Relaxed surfaces of NiGe4Cu10Zn (P21/m)

Miller indices refer to the conventional cell with roughly a = 10.5 Å, b = 4.2 Å, c = 9.1 Å, beta = 89.6°. A slab's termination, or an adsorbate's site, needn't be the most stable one. Unless it was free, the lattice is the bulk crystal's, which may come from another functional.

A (001) slab (40 Cu, 16 Ge, 4 Ni and 4 Zn atoms), relaxed in r2SCAN with the first 32 atoms held:
64
Lattice="4.1614 0 0 0 10.3841 0 0 0 31.1865" pbc="T T F"
Ge 1.04 3.988 11.583
Cu 1.04 1.394 11.689
Ni 1.04 6.557 11.663
Ge 1.04 9.121 11.784
Cu 3.121 0.125 12.513
Cu 3.121 2.761 12.473
Zn 3.121 5.34 12.528
Cu 3.121 7.916 12.566
Cu 1.04 2.769 13.939
Cu 1.04 0.176 13.993
Zn 1.04 5.344 13.977
Cu 1.04 7.924 14.032
Ge 3.121 1.563 14.721
Ni 3.121 4.128 14.842
Cu 3.121 9.291 14.816
Ge 3.121 6.697 14.922
Cu 1.04 1.48 16.264
Ge 1.04 4.068 16.335
Cu 1.04 6.717 16.385
Ge 1.04 9.291 16.363
Cu 3.121 0.191 17.103
Cu 3.121 2.776 17.055
Cu 3.121 5.382 17.118
Cu 3.121 8.032 17.165
Cu 1.04 2.753 18.535
Cu 1.04 0.21 18.596
Cu 1.04 5.403 18.581
Cu 1.04 8.009 18.644
Ge 3.121 1.495 19.337
Cu 3.121 4.068 19.315
Ge 3.121 6.718 19.365
Cu 3.121 9.305 19.435
Ge 1.04 4.007 7.143
Ge 1.04 9.168 7.197
Cu 1.04 1.35 7.257
Cu 1.04 6.614 7.269
Cu 3.121 2.704 7.819
Cu 3.121 0.067 7.919
Cu 3.121 5.277 7.85
Cu 3.121 7.902 7.921
Cu 1.04 2.677 9.352
Cu 1.04 5.29 9.39
Cu 1.04 0.079 9.453
Cu 1.04 7.909 9.462
Ge 3.121 1.395 10.149
Cu 3.121 3.973 10.072
Ge 3.121 6.607 10.172
Cu 3.121 9.186 10.215
Ge 1.04 4.157 20.822
Ni 1.04 6.65 20.846
Cu 1.04 1.544 20.892
Ge 1.04 9.208 20.991
Cu 3.121 0.242 21.629
Cu 3.121 2.856 21.614
Cu 3.121 7.957 21.708
Zn 3.121 5.454 21.82
Cu 1.04 0.275 23.149
Cu 1.04 2.845 23.164
Cu 1.04 7.922 23.206
Ge 3.121 1.606 23.841
Ni 3.121 4.095 23.848
Zn 1.04 5.306 23.77
Cu 3.121 9.357 23.787
Ge 3.121 6.794 24.114

A (001) slab (40 Cu, 16 Ge, 4 Ni and 4 Zn atoms), relaxed in r2SCAN:
64
Lattice="4.1614 0 0 0 10.3841 0 0 0 31.1561" pbc="T T F"
Zn 1.04 5.155 7.098
Cu 1.04 2.684 7.35
Cu 1.04 0.092 7.385
Cu 1.04 7.851 7.36
Ge 3.121 1.457 7.706
Ge 3.121 6.55 7.723
Cu 3.121 9.166 7.895
Ni 3.121 4.028 7.994
Cu 1.04 1.377 9.544
Ge 1.04 3.976 9.534
Cu 1.04 6.569 9.538
Ge 1.04 9.168 9.527
Cu 3.121 0.078 10.205
Cu 3.121 2.638 10.164
Cu 3.121 5.322 10.178
Cu 3.121 7.885 10.213
Cu 1.04 2.659 11.715
Cu 1.04 5.3 11.718
Cu 1.04 0.094 11.773
Cu 1.04 7.889 11.759
Cu 3.121 3.975 12.415
Ge 3.121 1.384 12.463
Ge 3.121 6.606 12.47
Cu 3.121 9.181 12.537
Ge 1.04 3.996 13.911
Cu 1.04 1.399 14.038
Ni 1.04 6.554 13.979
Ge 1.04 9.119 14.105
Cu 3.121 0.122 14.833
Cu 3.121 2.768 14.804
Zn 3.121 5.347 14.854
Cu 3.121 7.916 14.885
Cu 1.04 0.179 16.323
Cu 1.04 2.769 16.271
Zn 1.04 5.338 16.302
Cu 1.04 7.917 16.352
Ge 3.121 1.566 17.051
Cu 3.121 9.286 17.118
Ni 3.121 4.131 17.177
Ge 3.121 6.688 17.245
Cu 1.04 1.504 18.619
Ge 1.04 4.079 18.686
Cu 1.04 6.71 18.741
Ge 1.04 9.301 18.693
Cu 3.121 0.207 19.383
Cu 3.121 2.796 19.397
Cu 3.121 5.384 19.438
Cu 3.121 8.026 19.441
Cu 1.04 2.8 20.943
Cu 1.04 0.223 20.951
Cu 1.04 5.362 20.978
Cu 1.04 8.047 20.993
Ge 3.121 1.517 21.629
Cu 3.121 4.116 21.619
Ge 3.121 6.709 21.622
Cu 3.121 9.308 21.612
Ni 1.04 6.657 23.162
Cu 1.04 1.519 23.262
Ge 1.04 4.135 23.433
Ge 1.04 9.228 23.45
Cu 3.121 0.209 23.771
Cu 3.121 2.834 23.796
Cu 3.121 8.001 23.806
Zn 3.121 5.529 24.058

A (20-1) slab (60 Cu, 24 Ge, 6 Ni and 6 Zn atoms), relaxed in r2SCAN with the first 32 atoms held:
96
Lattice="4.1614 0 0 0 21.0199 0 0 0 26.363" pbc="T T F"
Cu 3.121 4.632 11.65
Ge 3.121 7.321 11.612
Cu 3.121 9.937 11.628
Cu 3.121 2.027 11.7
Ni 3.121 12.528 11.739
Zn 3.121 15.14 11.678
Ge 3.121 17.821 11.653
Cu 3.121 20.382 11.737
Cu 1.04 8.632 12.325
Ni 1.04 16.486 12.323
Ge 1.04 0.674 12.449
Cu 1.04 3.362 12.412
Cu 1.04 5.967 12.361
Ge 1.04 11.193 12.408
Zn 1.04 13.875 12.383
Cu 1.04 19.077 12.433
Cu 3.121 0.648 13.932
Cu 3.121 5.944 13.936
Cu 3.121 8.587 13.852
Cu 3.121 11.145 13.938
Cu 3.121 16.354 13.949
Ge 3.121 3.397 13.978
Ge 3.121 13.703 14.024
Cu 3.121 19.013 13.95
Ge 1.04 7.317 14.579
Ge 1.04 17.623 14.625
Cu 1.04 2.007 14.653
Cu 1.04 4.666 14.654
Cu 1.04 9.875 14.665
Cu 1.04 15.076 14.667
Cu 1.04 20.372 14.671
Cu 1.04 12.433 14.751
Zn 3.121 2.157 7.146
Ge 3.121 15.202 7.086
Ge 3.121 4.697 7.18
Cu 3.121 7.341 7.326
Cu 3.121 12.628 7.319
Cu 3.121 17.909 7.284
Zn 1.04 0.869 7.391
Cu 3.121 9.995 7.369
Ni 3.121 20.538 7.51
Ge 1.04 8.613 7.665
Cu 1.04 16.563 7.713
Ge 1.04 19.186 7.658
Cu 1.04 6.038 7.797
Cu 1.04 13.947 7.813
Ni 1.04 3.506 7.865
Cu 1.04 11.318 7.883
Cu 3.121 16.526 9.324
Cu 3.121 5.958 9.419
Ge 3.121 0.711 9.508
Cu 3.121 3.327 9.452
Cu 3.121 8.61 9.461
Ge 3.121 11.364 9.478
Cu 3.121 13.947 9.475
Cu 3.121 19.098 9.503
Ge 1.04 15.293 9.989
Cu 1.04 2.018 10.109
Ge 1.04 4.6 10.061
Cu 1.04 7.34 10.085
Cu 1.04 9.929 10.056
Cu 1.04 12.631 10.131
Cu 1.04 17.864 10.083
Cu 1.04 20.423 10.107
Cu 3.121 1.921 16.198
Ge 3.121 9.801 16.226
Cu 3.121 17.646 16.217
Ge 3.121 20.347 16.206
Ni 3.121 4.526 16.282
Zn 3.121 7.098 16.311
Cu 3.121 12.393 16.294
Cu 3.121 15.08 16.274
Ni 1.04 8.511 16.844
Cu 1.04 0.589 16.855
Ge 1.04 3.188 16.936
Zn 1.04 5.829 16.882
Cu 1.04 11.065 16.905
Cu 1.04 16.4 16.858
Cu 1.04 19.03 16.887
Ge 1.04 13.712 16.982
Cu 3.121 0.55 18.474
Cu 3.121 3.16 18.5
Cu 3.121 8.44 18.52
Cu 3.121 11.038 18.531
Cu 3.121 13.717 18.519
Cu 3.121 19.011 18.491
Ge 3.121 16.429 18.666
Ge 3.121 5.742 18.861
Cu 1.04 1.846 19.049
Cu 1.04 7.112 18.988
Cu 1.04 12.373 19.049
Cu 1.04 15.075 19.037
Cu 1.04 17.71 18.998
Cu 1.04 4.453 19.107
Ge 1.04 9.727 19.104
Ge 1.04 20.32 19.198

A (10-1) slab (40 Cu, 16 Ge, 4 Ni and 4 Zn atoms), relaxed in r2SCAN with the first 31 atoms held:
64
Lattice="4.1614 0 0 0 13.7946 0 0 0 28.9906" pbc="T T F"
Ge 3.121 3.849 11.34
Ge 3.121 10.843 11.364
Cu 1.04 12.263 11.584
Cu 1.04 5.292 11.663
Zn 3.121 1.325 12.246
Cu 3.121 8.232 12.225
Ni 1.04 2.809 12.412
Cu 1.04 9.752 12.459
Cu 3.121 5.73 13.116
Ni 3.121 12.674 13.163
Zn 1.04 0.363 13.329
Cu 1.04 7.251 13.35
Cu 3.121 10.191 13.912
Cu 3.121 3.22 13.991
Ge 1.04 4.64 14.211
Ge 1.04 11.634 14.235
Ge 3.121 7.715 14.759
Ge 3.121 0.741 14.935
Cu 1.04 9.188 15
Cu 1.04 2.249 15.089
Cu 3.121 5.189 15.679
Cu 3.121 12.092 15.696
Cu 1.04 6.684 15.912
Cu 1.04 13.576 16.039
Cu 3.121 9.648 16.457
Cu 3.121 2.746 16.584
Cu 1.04 4.241 16.817
Cu 1.04 11.132 16.8
Cu 3.121 7.18 17.407
Cu 3.121 0.241 17.496
Ge 1.04 8.689 17.561
Cu 3.121 9.223 7.303
Ge 1.04 10.568 7.509
Ge 3.121 6.711 7.905
Cu 1.04 8.181 8.224
Cu 3.121 11.168 8.812
Cu 3.121 4.41 8.88
Cu 1.04 5.801 9.013
Cu 1.04 12.515 9.092
Cu 3.121 1.984 9.659
Cu 3.121 8.705 9.706
Cu 1.04 3.395 9.844
Cu 1.04 10.172 10.011
Ge 1.04 0.905 10.285
Cu 3.121 13.258 10.439
Cu 3.121 6.303 10.568
Ge 1.04 7.671 10.796
Ge 1.04 1.674 17.721
Ge 3.121 4.845 18.29
Cu 1.04 6.224 18.477
Ge 3.121 11.564 18.547
Cu 1.04 12.977 18.633
Cu 3.121 2.284 19.047
Ni 1.04 10.402 19.139
Cu 1.04 3.735 19.326
Zn 3.121 9.185 19.713
Cu 3.121 13.684 19.959
Ni 3.121 6.583 20.052
Cu 1.04 1.236 20.241
Zn 1.04 8.078 20.289
Cu 3.121 4.22 20.839
Ge 1.04 5.689 21.07
Ge 3.121 1.837 21.538
Cu 1.04 3.183 21.739

A (010) slab (60 Cu, 24 Ge, 6 Ni and 6 Zn atoms), relaxed in r2SCAN:
96
Lattice="9.1947 0 0 -0.1132 10.3835 0 0 0 24.5434" pbc="T T F"
Zn 3.814 5.279 6.8
Ge 6.182 3.905 6.855
Ge 1.431 9.101 6.931
Ge 1.485 3.894 6.985
Cu 1.42 6.514 6.993
Ge 5.998 8.991 6.967
Cu 3.839 0.001 7.129
Cu 1.535 1.309 7.076
Cu 6.116 1.278 7.08
Cu 8.449 2.584 7.069
Cu 3.876 2.695 7.103
Cu 8.403 5.192 7.051
Cu 3.748 7.795 7.079
Cu 8.349 7.807 7.056
Cu 8.323 10.361 7.086
Ni 6.128 6.456 7.215
Ge 7.688 1.281 9.102
Ge 3.106 1.415 9.109
Cu 5.37 2.612 9.148
Cu 7.608 3.886 9.123
Zn 5.22 5.123 9.086
Cu 0.666 5.175 9.129
Ge 2.866 6.49 9.079
Ge 7.613 6.504 9.131
Cu 0.627 7.843 9.127
Cu 0.644 10.354 9.138
Cu 0.733 2.616 9.155
Ni 2.913 3.959 9.198
Cu 5.197 7.797 9.174
Cu 2.896 9.097 9.168
Cu 7.487 9.07 9.161
Cu 5.237 10.344 9.16
Cu 3.855 0.019 11.22
Cu 8.45 0.011 11.214
Cu 1.554 1.301 11.218
Cu 6.144 1.259 11.224
Cu 3.889 2.61 11.215
Cu 8.469 2.563 11.223
Zn 3.828 5.193 11.214
Cu 8.409 5.188 11.214
Ni 6.11 6.418 11.211
Cu 1.403 6.519 11.205
Cu 3.724 7.762 11.229
Cu 8.328 7.8 11.219
Ge 1.482 3.89 11.263
Ge 6.224 3.869 11.258
Ge 5.973 8.979 11.257
Ge 1.392 9.104 11.255
Ge 7.69 1.279 13.289
Ge 3.109 1.404 13.286
Cu 0.754 2.584 13.325
Cu 5.357 2.622 13.314
Cu 7.679 3.864 13.338
Ni 2.972 3.965 13.333
Cu 0.673 5.195 13.33
Zn 5.253 5.191 13.329
Ge 2.857 6.515 13.286
Ge 7.599 6.494 13.28
Cu 0.613 7.821 13.321
Cu 5.193 7.774 13.328
Cu 2.938 9.124 13.319
Cu 7.527 9.083 13.325
Cu 0.631 10.373 13.329
Cu 5.226 10.364 13.323
Ni 6.169 6.425 15.345
Cu 3.844 0.04 15.383
Cu 8.437 0.03 15.405
Cu 1.594 1.314 15.383
Cu 6.185 1.287 15.375
Cu 8.455 2.541 15.417
Cu 3.885 2.586 15.37
Ge 1.468 3.879 15.413
Cu 8.415 5.208 15.415
Cu 1.473 6.497 15.42
Cu 3.712 7.771 15.395
Cu 8.349 7.768 15.388
Ge 5.976 8.968 15.435
Ge 1.394 9.102 15.442
Ge 6.216 3.893 15.464
Zn 3.861 5.26 15.458
Ni 2.953 3.927 17.329
Cu 5.355 -0.001 17.414
Cu 5.206 7.689 17.441
Cu 0.758 0.023 17.457
Cu 0.733 2.576 17.488
Cu 5.334 2.588 17.464
Cu 0.679 5.192 17.493
Cu 0.632 7.799 17.474
Cu 2.966 9.106 17.464
Cu 7.547 9.075 17.467
Ge 7.65 1.283 17.613
Ge 3.084 1.393 17.576
Cu 7.661 3.87 17.551
Ge 7.596 6.49 17.558
Zn 5.267 5.104 17.743
Ge 2.9 6.478 17.688
